Relaxed point defects in BeCdGe2As4 (I-4)

Each is one defect in a periodic cell, named by the atoms that it adds and removes. Nearby atoms may have rearranged, and its site needn't be the most stable one. Unless it was free, the lattice is the bulk crystal's, which may come from another functional.

One interstitial Br atom (As24Be6BrCd6Ge12, charge -1), loosely relaxed in r2SCAN:
49
Lattice="2.8302 -8.4907 -5.6013 2.8302 8.4907 -5.6013 8.4907 -2.8302 5.6013" pbc="T T T"
Cd 5.82 -2.809 -8.441
Ge 8.33 0.105 -8.176
As 4.14 -1.429 -6.982
As 7.282 -4.266 -6.87
As 9.784 -1.362 -6.893
As 4.195 4.304 -6.899
As 6.97 1.365 -6.602
Be 2.883 -8.436 -5.603
Ge 5.464 -5.431 -5.592
Be 8.544 -2.82 -5.615
Be 8.465 2.831 -5.571
Be 2.909 2.865 -5.615
Ge 5.523 -0.096 -5.432
As 3.977 -3.838 -4.507
As 9.944 -4.117 -4.367
As 12.773 -1.519 -4.367
As 10.003 1.575 -4.39
As 7.045 -1.666 -4.319
As 7.105 4.152 -4.302
As 4.348 7.312 -4.335
As 4.175 1.559 -4.222
As 5.738 -6.117 -3.308
Cd 8.429 -5.688 -2.952
Cd 8.688 -0.151 -3.022
Cd 2.902 -5.638 -2.853
Ge 5.617 -2.989 -2.888
Ge 11.381 -2.806 -2.85
Ge 5.708 2.82 -2.801
Cd 2.84 0.002 -2.652
As 7.255 1.427 -1.554
As 10.038 -7.024 -1.439
As 4.557 -1.465 -1.401
As 10.117 4.347 -1.352
As 6.994 -4.261 -1.261
As 10.145 -1.411 -1.304
As 1.272 1.497 -1.275
Be 6.221 -0.223 -0.4
Be 11.178 -5.476 -0.203
Ge 8.57 -8.445 -0.081
Ge 8.586 2.88 -0.095
Ge 8.602 -2.843 0.003
Ge 2.937 -2.75 -0.015
Br 4.834 0.756 0.778
As 7.284 -1.319 1.223
As 10.005 1.347 1.228
As 9.984 -4.336 1.291
Cd 5.69 -2.709 2.742
Ge 8.584 0.067 2.738
Ge 8.55 -5.628 2.783

One interstitial Br atom (As24Be6BrCd6Ge12, charge +1), loosely relaxed in r2SCAN:
49
Lattice="2.8302 -8.4907 -5.6013 2.8302 8.4907 -5.6013 8.4907 -2.8302 5.6013" pbc="T T T"
Cd 5.643 -2.786 -8.448
As 7.233 -4.125 -6.915
As 4.119 -1.35 -6.934
As 7.204 1.505 -6.902
As 4.098 4.295 -6.911
As 9.704 -1.296 -6.833
Be 2.932 -2.81 -5.659
Be 2.886 -8.428 -5.579
Be 8.479 -2.754 -5.573
Ge 5.653 0.072 -5.641
Be 2.846 2.875 -5.634
Ge 5.678 -5.429 -5.535
As 12.777 -1.494 -4.358
As 4.237 1.617 -4.356
As 7.056 4.157 -4.39
As 6.989 -6.973 -4.279
As 4.219 -3.983 -4.277
As 9.911 -4.049 -4.327
As 7.053 -1.479 -4.342
As 9.931 1.607 -4.349
As 4.258 7.261 -4.314
Ge 11.367 -2.769 -2.864
Cd 2.743 0.112 -2.904
Cd 8.478 0.069 -2.851
Ge 5.632 -8.389 -2.803
Cd 2.821 -5.596 -2.815
Ge 5.652 -2.709 -2.804
Ge 5.634 2.911 -2.84
Cd 8.562 -5.6 -2.748
Cd 8.208 5.441 -2.516
As 4.253 -1.333 -1.413
As 10.097 -1.333 -1.395
As 6.901 1.475 -1.351
As 10.133 -7.058 -1.309
As 6.909 -4.189 -1.328
As 10.059 4.243 -1.219
As 1.471 1.489 -1.108
Be 5.274 0.313 -0.283
Ge 8.666 -2.915 -0.217
Ge 8.532 -8.427 -0.023
Be 5.684 -5.61 -0.009
Ge 2.805 -2.753 -0.044
Ge 8.46 2.828 0.037
As 9.979 -4.433 1.222
As 9.913 1.27 1.255
Br 6.067 -0.611 1.505
As 7.991 -2.12 1.926
Ge 8.489 -5.614 2.785
Ge 8.771 -0.004 2.946

One interstitial Br atom (As24Be6BrCd6Ge12, atomic moments summing to 0.6 μB), loosely relaxed in r2SCAN:
49
Lattice="2.8302 -8.4907 -5.6013 2.8302 8.4907 -5.6013 8.4907 -2.8302 5.6013" pbc="T T T"
Cd 5.789 -2.83 -8.441
Ge 8.289 0.061 -8.197
As 4.119 -1.45 -6.977
As 7.274 -4.268 -6.873
As 9.784 -1.36 -6.916
As 4.192 4.311 -6.912
As 6.986 1.341 -6.613
Be 2.864 -8.444 -5.611
Ge 5.464 -5.444 -5.629
Be 8.519 -2.792 -5.64
Be 8.46 2.83 -5.583
Be 2.894 2.869 -5.642
Ge 5.468 -0.077 -5.454
As 4.031 -3.857 -4.461
As 9.956 -4.076 -4.409
As 12.784 -1.516 -4.358
As 10.001 1.582 -4.397
As 7.033 -1.607 -4.345
As 7.096 4.149 -4.31
As 4.312 7.285 -4.35
As 4.152 1.579 -4.235
As 5.713 -6.13 -3.321
Cd 8.673 -0.12 -3.014
Cd 8.57 -5.63 -2.897
Ge 5.644 -2.91 -2.864
Ge 11.38 -2.811 -2.857
Cd 2.902 -5.643 -2.817
Ge 5.697 2.815 -2.811
Cd 2.849 -0.002 -2.668
As 7.224 1.431 -1.54
As 10.076 -7.071 -1.406
As 10.113 4.336 -1.359
As 6.985 -4.284 -1.312
As 4.552 -1.422 -1.349
As 10.14 -1.411 -1.331
As 1.273 1.472 -1.283
Be 6.221 -0.19 -0.341
Be 11.18 -5.523 -0.165
Ge 8.558 -8.455 -0.075
Ge 8.578 2.883 -0.105
Ge 8.623 -2.862 -0.033
Ge 2.931 -2.753 -0.014
Br 4.922 0.806 0.967
As 7.294 -1.357 1.209
As 9.989 1.342 1.21
As 9.991 -4.343 1.286
Cd 5.694 -2.725 2.734
Ge 8.595 0.037 2.722
Ge 8.549 -5.623 2.768
